Relaxed structures from a DFT study of these cases:
- cleavage on the (110) plane of MoSi2 (I4/mmm); C11b structure
- the (110) surface of MoSi2 (I4/mmm); C11b structure, cut between atomic planes 2.26 Å apart, with Mo and Si outermost on both sides

They can include metastable forms, forms that only their symmetry keeps from distorting, and reference structures, such as a clean host or a free molecule. Many lattices were held, and may come from another functional. Learned potentials proposed many of the starting structures, and made any amorphous part.

A slab (7 Mo and 14 Si atoms), relaxed in r2SCAN with the first 3 atoms held:
21
Lattice="4.5172 0 0 2.2474 3.9184 0 0 0 26.1" pbc="T T F"
Si 1.114 0.645 13.043
Mo 3.382 1.959 13.043
Si 5.65 3.273 13.043
Si 3.389 0.692 6.307
Si 3.376 3.226 6.307
Mo 1.124 1.959 6.462
Si 1.16 0.622 8.528
Si 5.605 3.296 8.528
Mo 3.382 1.959 8.562
Mo 0 0 10.775
Si 2.267 1.311 10.778
Si 4.498 2.607 10.778
Mo 0 0 15.31
Si 2.267 1.311 15.307
Si 4.498 2.607 15.307
Mo 3.382 1.959 17.523
Si 1.16 0.622 17.557
Si 5.605 3.296 17.557
Mo 1.124 1.959 19.623
Si 3.389 0.692 19.778
Si 3.376 3.226 19.778

A slab (7 Mo and 14 Si atoms), relaxed in r2SCAN with the first 3 atoms held:
21
Lattice="4.5172 0 0 2.2474 3.9184 0 0 0 26.1" pbc="T T F"
Si 1.114 0.645 13.043
Mo 3.382 1.959 13.043
Si 5.65 3.273 13.043
Mo 0 0 6.339
Si 2.282 1.322 6.265
Si 4.482 2.596 6.265
Si 1.111 0.643 8.495
Mo 3.382 1.959 8.534
Si 5.653 3.275 8.495
Mo 0 0 10.781
Si 2.262 1.31 10.778
Si 4.502 2.608 10.778
Mo 0 0 15.304
Si 2.262 1.31 15.307
Si 4.502 2.608 15.307
Si 1.111 0.643 17.59
Mo 3.382 1.959 17.551
Si 5.653 3.275 17.59
Mo 0 0 19.746
Si 2.282 1.322 19.82
Si 4.482 2.596 19.82
